Relaxed structures from a DFT study of cyclo[CH(Si)CHCHCHCH] adsorbed on Si-terminated TaSi2(10-12)

They can include metastable forms and reference structures, such as a clean host or a free molecule. Learned potentials proposed many of the starting structures, and made any amorphous part.

A slab (C5H5Si61Ta27), relaxed in rev-vdW-DF2 with the first 45 atoms held:
98
Lattice="14.3049 0 0 -4.6427 10.6756 0 0 0 25" pbc="T T F"
Si 10.787 1.638 6
Si 6.519 2.264 6.038
Si -0.298 5.197 6
Si 9.74 5.822 6.038
Si 2.923 8.755 6
Si -1.344 9.381 6.038
Si 13.721 0.529 6.488
Si 2.636 4.087 6.488
Si 5.857 7.646 6.488
Ta 8.317 0.564 6.88
Si 4.068 1.101 6.86
Ta 11.538 4.123 6.88
Si 7.289 4.66 6.86
Ta 0.454 7.681 6.88
Si 10.509 8.218 6.86
Ta 0.257 3.004 7.31
Ta 3.478 6.563 7.31
Ta 6.698 10.121 7.31
Ta 1.67 0.107 7.74
Ta 4.891 3.665 7.74
Ta 8.112 7.224 7.74
Si 9.069 3.049 7.759
Si -2.015 6.607 7.759
Si 1.205 10.166 7.759
Si 12.182 1.921 8.132
Si 1.098 5.48 8.132
Si 4.319 9.038 8.132
Si 6.761 2.045 8.581
Si 2.493 2.671 8.62
Si 9.981 5.604 8.581
Si 5.714 6.229 8.62
Si -1.103 9.162 8.581
Si 8.935 9.788 8.62
Si 9.695 0.936 9.069
Si -1.389 4.494 9.069
Si 1.831 8.053 9.069
Si 0.042 1.508 9.442
Si 3.263 5.067 9.442
Si 6.483 8.625 9.442
Ta 4.291 0.971 9.461
Ta 7.512 4.53 9.461
Ta 10.733 8.088 9.461
Ta 10.536 3.411 9.891
Ta -0.548 6.97 9.891
Ta 2.672 10.528 9.891
Ta 11.936 0.513 10.278
Si 5.062 3.455 10.316
Ta 0.875 4.066 10.346
Si 8.27 6.997 10.308
Ta 4.083 7.624 10.297
Si -2.809 10.573 10.316
Si 8.182 2.321 10.696
Si 11.401 5.881 10.708
Si 0.326 9.428 10.688
Si 2.758 2.472 11.175
Si 12.768 3.094 11.189
Si 1.677 6.642 11.179
Si 4.918 10.197 11.159
Si 5.924 6.02 11.277
Si 9.129 9.6 11.315
Si 5.656 1.344 11.72
Si 8.885 4.908 11.731
Si -2.226 8.47 11.744
Ta 0.294 1.44 11.949
Ta 3.502 4.996 12.015
Ta 6.737 8.534 12.031
Si 10.386 1.907 12.189
Si -0.721 5.51 12.185
Si 2.544 9.043 12.212
Ta 3.313 0.233 12.389
Ta 6.553 3.78 12.41
Ta 9.75 7.331 12.37
Ta 7.908 0.914 12.838
Ta 11.176 4.443 12.839
Ta 0.036 8.032 12.837
Si 12.264 0.364 12.905
Si 4.335 7.41 12.94
Si 1.072 3.87 13.036
Si 4.147 2.721 13.232
Si 7.391 6.226 13.242
Si -3.71 9.871 13.339
Si 8.896 3.296 13.626
Si 1.686 6.231 13.6
Si -2.248 6.857 13.632
Si 4.952 9.803 13.563
Si 1.013 10.413 13.613
Si 13.074 2.781 13.783
Si 1.958 1.815 14.004
C -4.115 10.408 15.253
C 0.844 1.244 15.471
C -0.548 1.941 15.519
C 8.758 10.288 15.6
H 8.238 9.331 15.669
C 12.819 0.83 15.784
H -3.453 9.737 15.824
H 11.764 0.981 16.028
H -0.592 2.773 16.238
H 1.356 1.38 16.439

A slab (C5H5Si61Ta27), relaxed in rev-vdW-DF2 with the first 45 atoms held:
98
Lattice="14.3049 0 0 -4.6427 10.6756 0 0 0 25" pbc="T T F"
Si 10.787 1.638 6
Si 6.519 2.264 6.038
Si -0.298 5.197 6
Si 9.74 5.822 6.038
Si 2.923 8.755 6
Si -1.344 9.381 6.038
Si 13.721 0.529 6.488
Si 2.636 4.087 6.488
Si 5.857 7.646 6.488
Ta 8.317 0.564 6.88
Si 4.068 1.101 6.86
Ta 11.538 4.123 6.88
Si 7.289 4.66 6.86
Ta 0.454 7.681 6.88
Si 10.509 8.218 6.86
Ta 0.257 3.004 7.31
Ta 3.478 6.563 7.31
Ta 6.698 10.121 7.31
Ta 1.67 0.107 7.74
Ta 4.891 3.665 7.74
Ta 8.112 7.224 7.74
Si 9.069 3.049 7.759
Si -2.015 6.607 7.759
Si 1.205 10.166 7.759
Si 12.182 1.921 8.132
Si 1.098 5.48 8.132
Si 4.319 9.038 8.132
Si 6.761 2.045 8.581
Si 2.493 2.671 8.62
Si 9.981 5.604 8.581
Si 5.714 6.229 8.62
Si -1.103 9.162 8.581
Si 8.935 9.788 8.62
Si 9.695 0.936 9.069
Si -1.389 4.494 9.069
Si 1.831 8.053 9.069
Si 0.042 1.508 9.442
Si 3.263 5.067 9.442
Si 6.483 8.625 9.442
Ta 4.291 0.971 9.461
Ta 7.512 4.53 9.461
Ta 10.733 8.088 9.461
Ta 10.536 3.411 9.891
Ta -0.548 6.97 9.891
Ta 2.672 10.528 9.891
Ta 11.943 0.515 10.329
Si 5.059 3.452 10.318
Si 8.274 6.999 10.294
Ta 4.08 7.625 10.293
Si -2.806 10.575 10.317
Ta 0.879 4.077 10.355
Si 8.184 2.324 10.704
Si 11.408 5.883 10.69
Si 0.33 9.428 10.688
Si 12.759 3.089 11.127
Si 2.754 2.467 11.172
Si 1.677 6.643 11.184
Si 4.923 10.194 11.151
Si 5.92 6.019 11.272
Si 9.136 9.607 11.32
Si 5.662 1.348 11.724
Si 8.861 4.908 11.716
Si -2.211 8.463 11.719
Ta 0.288 1.466 11.944
Ta 3.503 4.995 12.015
Ta 6.74 8.525 12.017
Si -0.715 5.515 12.195
Si 2.542 9.041 12.21
Si 10.429 1.904 12.263
Ta 9.748 7.327 12.343
Ta 3.32 0.228 12.391
Ta 6.54 3.783 12.411
Ta 7.917 0.908 12.84
Ta 11.139 4.48 12.817
Ta 0.037 8.032 12.839
Si 4.34 7.418 12.933
Si 12.387 0.275 13.11
Si 1.132 3.851 13.086
Si 4.117 2.711 13.23
Si 7.396 6.235 13.238
Si -3.672 9.865 13.291
Si 12.988 2.866 13.536
Si 5.007 9.82 13.546
Si 8.878 3.308 13.618
Si 1.676 6.214 13.607
Si -2.262 6.883 13.623
Si 1.025 10.412 13.616
Si 1.894 1.712 14.036
C 8.402 10.556 15.025
C -4.377 10.291 15.062
H 7.78 9.717 15.364
C 0.916 0.945 15.568
C 12.872 1.148 15.763
H 10.154 9.46 15.75
H 11.894 1.555 16.03
C -0.246 1.765 16.013
H 1.65 0.778 16.375
H -0.141 2.729 16.517

A slab (C5H5Si61Ta27), relaxed in rev-vdW-DF2 with the first 45 atoms held:
98
Lattice="14.3049 0 0 -4.6427 10.6756 0 0 0 25" pbc="T T F"
Si 10.787 1.638 6
Si 6.519 2.264 6.038
Si -0.298 5.197 6
Si 9.74 5.822 6.038
Si 2.923 8.755 6
Si -1.344 9.381 6.038
Si 13.721 0.529 6.488
Si 2.636 4.087 6.488
Si 5.857 7.646 6.488
Ta 8.317 0.564 6.88
Si 4.068 1.101 6.86
Ta 11.538 4.123 6.88
Si 7.289 4.66 6.86
Ta 0.454 7.681 6.88
Si 10.509 8.218 6.86
Ta 0.257 3.004 7.31
Ta 3.478 6.563 7.31
Ta 6.698 10.121 7.31
Ta 1.67 0.107 7.74
Ta 4.891 3.665 7.74
Ta 8.112 7.224 7.74
Si 9.069 3.049 7.759
Si -2.015 6.607 7.759
Si 1.205 10.166 7.759
Si 12.182 1.921 8.132
Si 1.098 5.48 8.132
Si 4.319 9.038 8.132
Si 6.761 2.045 8.581
Si 2.493 2.671 8.62
Si 9.981 5.604 8.581
Si 5.714 6.229 8.62
Si -1.103 9.162 8.581
Si 8.935 9.788 8.62
Si 9.695 0.936 9.069
Si -1.389 4.494 9.069
Si 1.831 8.053 9.069
Si 0.042 1.508 9.442
Si 3.263 5.067 9.442
Si 6.483 8.625 9.442
Ta 4.291 0.971 9.461
Ta 7.512 4.53 9.461
Ta 10.733 8.088 9.461
Ta 10.536 3.411 9.891
Ta -0.548 6.97 9.891
Ta 2.672 10.528 9.891
Ta 11.948 0.517 10.298
Si 5.042 3.439 10.312
Ta 0.871 4.071 10.3
Si 8.277 6.996 10.305
Ta 4.08 7.625 10.283
Si -2.8 10.57 10.331
Si 8.175 2.315 10.698
Si 11.398 5.886 10.697
Si 0.311 9.448 10.696
Si 4.927 10.169 11.146
Si 12.77 3.084 11.169
Si 5.917 6.035 11.222
Si 1.679 6.639 11.163
Si 9.139 9.57 11.228
Si 2.692 2.447 11.356
Si 8.874 4.911 11.732
Si -2.23 8.479 11.722
Si 5.631 1.336 11.769
Ta 0.264 1.41 12.024
Ta 3.503 5.008 11.986
Ta 6.74 8.524 12.016
Si 10.388 1.927 12.203
Si -0.708 5.478 12.208
Si 2.55 9.027 12.21
Ta 6.552 3.813 12.395
Ta 9.764 7.341 12.38
Ta 3.311 0.178 12.457
Ta 7.96 0.889 12.819
Ta 11.136 4.484 12.845
Ta 0.045 8.017 12.798
Si 12.196 0.292 12.933
Si 1.091 3.843 12.941
Si 4.338 7.374 12.927
Si 7.363 6.272 13.202
Si -3.798 9.783 13.231
Si 4.264 2.91 13.28
Si 12.757 2.655 13.575
Si 1.68 6.203 13.576
Si -2.207 6.884 13.629
Si 4.949 9.734 13.559
Si 8.9 3.304 13.717
Si 1.037 10.354 13.703
Si 6.742 2.321 14.483
H 1.925 1.392 14.959
C 2.998 1.253 15.082
C 3.973 2.39 15.126
C 3.624 0.061 15.312
H -1.511 9.767 15.398
C 5.103 0.254 15.492
C 5.284 1.776 15.687
H 3.627 3.274 15.683
H 0.93 10.308 16.268
H 5.453 2.051 16.739

A slab (C5H5Si61Ta27), relaxed in rev-vdW-DF2 with the first 45 atoms held:
98
Lattice="14.3049 0 0 -4.6427 10.6756 0 0 0 25" pbc="T T F"
Si 10.787 1.638 6
Si 6.519 2.264 6.038
Si -0.298 5.197 6
Si 9.74 5.822 6.038
Si 2.923 8.755 6
Si -1.344 9.381 6.038
Si 13.721 0.529 6.488
Si 2.636 4.087 6.488
Si 5.857 7.646 6.488
Ta 8.317 0.564 6.88
Si 4.068 1.101 6.86
Ta 11.538 4.123 6.88
Si 7.289 4.66 6.86
Ta 0.454 7.681 6.88
Si 10.509 8.218 6.86
Ta 0.257 3.004 7.31
Ta 3.478 6.563 7.31
Ta 6.698 10.121 7.31
Ta 1.67 0.107 7.74
Ta 4.891 3.665 7.74
Ta 8.112 7.224 7.74
Si 9.069 3.049 7.759
Si -2.015 6.607 7.759
Si 1.205 10.166 7.759
Si 12.182 1.921 8.132
Si 1.098 5.48 8.132
Si 4.319 9.038 8.132
Si 6.761 2.045 8.581
Si 2.493 2.671 8.62
Si 9.981 5.604 8.581
Si 5.714 6.229 8.62
Si -1.103 9.162 8.581
Si 8.935 9.788 8.62
Si 9.695 0.936 9.069
Si -1.389 4.494 9.069
Si 1.831 8.053 9.069
Si 0.042 1.508 9.442
Si 3.263 5.067 9.442
Si 6.483 8.625 9.442
Ta 4.291 0.971 9.461
Ta 7.512 4.53 9.461
Ta 10.733 8.088 9.461
Ta 10.536 3.411 9.891
Ta -0.548 6.97 9.891
Ta 2.672 10.528 9.891
Ta 11.959 0.508 10.347
Si 5.05 3.439 10.308
Ta 0.862 4.066 10.297
Si 8.275 7.014 10.316
Ta 4.072 7.63 10.278
Si -2.801 10.572 10.316
Si 8.18 2.323 10.707
Si 11.41 5.87 10.688
Si 0.318 9.438 10.696
Si 12.761 3.084 11.179
Si 1.697 6.638 11.159
Si 9.199 9.589 11.175
Si 4.904 10.211 11.188
Si 2.703 2.461 11.277
Si 5.909 6.041 11.313
Si 5.664 1.35 11.731
Si 8.858 4.912 11.744
Si -2.207 8.461 11.72
Ta 6.735 8.557 11.949
Ta 0.282 1.438 12.015
Ta 3.516 4.976 12.031
Si 10.363 1.952 12.185
Si -0.677 5.485 12.211
Si 2.524 9.023 12.19
Ta 3.332 0.222 12.41
Ta 6.529 3.773 12.371
Ta 9.755 7.35 12.389
Ta 7.955 0.885 12.838
Ta 11.12 4.473 12.837
Ta 0.045 8.031 12.838
Si 1.114 3.851 12.94
Si 4.402 7.479 12.905
Si 12.157 0.312 13.037
Si 4.17 2.668 13.243
Si -3.717 9.838 13.231
Si 7.373 6.314 13.341
Si 12.769 2.672 13.6
Si 8.836 3.298 13.632
Si 1.731 6.244 13.563
Si -2.207 6.854 13.614
Si 1.032 10.413 13.626
Si 5.21 9.899 13.782
Si 8.399 8.932 14.004
C 6.969 6.852 15.254
C 7.284 8.363 15.472
C 5.891 9.059 15.518
C 5.538 6.73 15.601
H 5.02 5.772 15.675
H 7.632 6.181 15.825
C 4.954 7.947 15.783
H 3.899 8.098 16.027
H 5.844 9.89 16.239
H 7.794 8.501 16.44
